Relaxed structures: Fd-3m Ca2Nb2O7(110) on Pnma GeSe(001)

1 cell of Ca2Nb2O7(110) on 2 of GeSe(001), with [1-10] along [010]; the film is strained by +4.7% and +2.8% in the plane and −1.9% along its normal. The learned potential PET-MAD placed the film on the substrate, for up to three pairs of terminations. DFT then relaxed up to 6 Å on each side of the interface, with the rest of the substrate held and the rest of the film rigid, and the same atoms of each slab alone.

The strained slab of Fd-3m Ca2Nb2O7(110) alone (20 Ca, 20 Nb and 70 O atoms), relaxed in r2SCAN+rVV10:
110
Lattice="7.5709 0 0 0 10.9043 0 0 0 33.6" pbc="T T F"
O 3.606 0.67 6.996
O 6.566 0.821 7.361
Nb 5.053 10.793 7.739
Ca 1.413 10.726 7.846
O 6.29 9.09 8.01
O 3.475 9.196 8.111
O 1.137 8.692 9.403
O 4.855 0.508 9.515
O 1.285 1.123 9.516
Ca 6.894 2.537 9.45
O 1.16 4.248 9.515
Ca 3.083 2.638 9.636
Nb 6.794 8.274 9.609
O 5.019 3.627 9.734
O 4.928 7.454 9.705
Nb 3.175 8.258 9.668
O 7.294 6.574 10.534
O 2.543 6.594 10.585
O 6.462 9.507 10.93
Nb 1.143 5.304 10.988
O 3.423 9.492 11.019
Ca 4.991 5.389 11.081
Nb 4.921 0.085 11.421
Ca 1.129 10.826 11.416
O 6.412 1.277 11.685
O 2.631 3.949 11.697
O 7.263 3.985 11.737
O 3.52 1.284 11.754
Nb 6.707 2.768 13.039
O 1.173 5.945 13.029
O 4.928 6.724 13.025
O 1.149 1.906 13.098
Nb 2.865 2.733 13.101
O 4.928 3.31 13.147
O 1.132 9.371 13.116
O 4.994 10.076 13.089
Ca 2.955 7.947 13.173
Ca 6.789 8.079 13.23
O 3.499 1.288 14.501
O 6.375 1.295 14.484
O 2.573 4.009 14.48
O 7.279 4.018 14.493
Nb 4.93 0.113 14.85
Nb 1.056 5.283 14.892
Ca 4.9 5.38 14.881
Ca 1.161 10.869 14.864
O 7.308 6.735 15.334
O 2.595 6.753 15.304
O 3.503 9.466 15.304
O 6.388 9.461 15.297
Nb 3.036 8.111 16.536
Nb 6.795 8.19 16.61
O 4.968 0.629 16.717
O 1.153 1.319 16.69
Ca 3.02 2.692 16.682
Ca 6.821 2.65 16.665
O 4.936 3.998 16.689
O 1.173 4.639 16.724
O 4.941 7.405 16.695
O 1.155 8.805 16.704
O 2.59 6.747 18.095
O 7.284 6.74 18.111
O 3.493 9.47 18.104
O 6.358 9.461 18.09
Ca 4.946 5.417 18.474
Nb 1.145 5.565 18.46
Nb 4.842 10.735 18.503
Ca 1.115 10.833 18.491
O 3.523 1.283 18.944
O 6.38 1.301 18.914
O 2.602 4.009 18.907
O 7.288 4.014 18.914
Nb 6.822 2.659 20.146
Nb 3.01 2.738 20.221
O 1.155 1.953 20.305
O 4.94 3.352 20.314
O 1.183 6.081 20.327
O 4.938 6.771 20.301
Ca 3.036 8.102 20.275
Ca 6.806 8.144 20.292
O 1.15 9.45 20.299
O 4.959 10.091 20.334
O 3.463 1.245 21.743
O 6.36 1.281 21.7
O 2.614 3.933 21.692
O 7.299 3.949 21.684
Nb 4.928 0.125 22.047
Ca 1.148 10.878 22.014
Ca 4.827 5.339 22.197
Nb 1.108 5.184 22.35
O 3.441 9.456 22.43
O 6.484 9.495 22.388
O 7.403 6.612 22.749
O 2.621 6.556 22.779
O 5.003 7.384 23.607
Ca 6.841 2.692 23.697
O 4.869 3.651 23.671
Nb 3.059 8.191 23.735
Nb 6.697 8.2 23.695
Ca 2.93 2.617 23.815
O 4.975 0.456 23.949
O 1.02 1.168 23.928
O 1.143 4.283 23.926
O 1.213 8.71 23.988
O 6.437 9.098 25.291
O 3.664 8.844 25.385
Ca 0.853 10.677 25.566
Nb 4.776 10.593 25.698
O 3.212 0.483 26.165
O 6.163 0.471 26.539
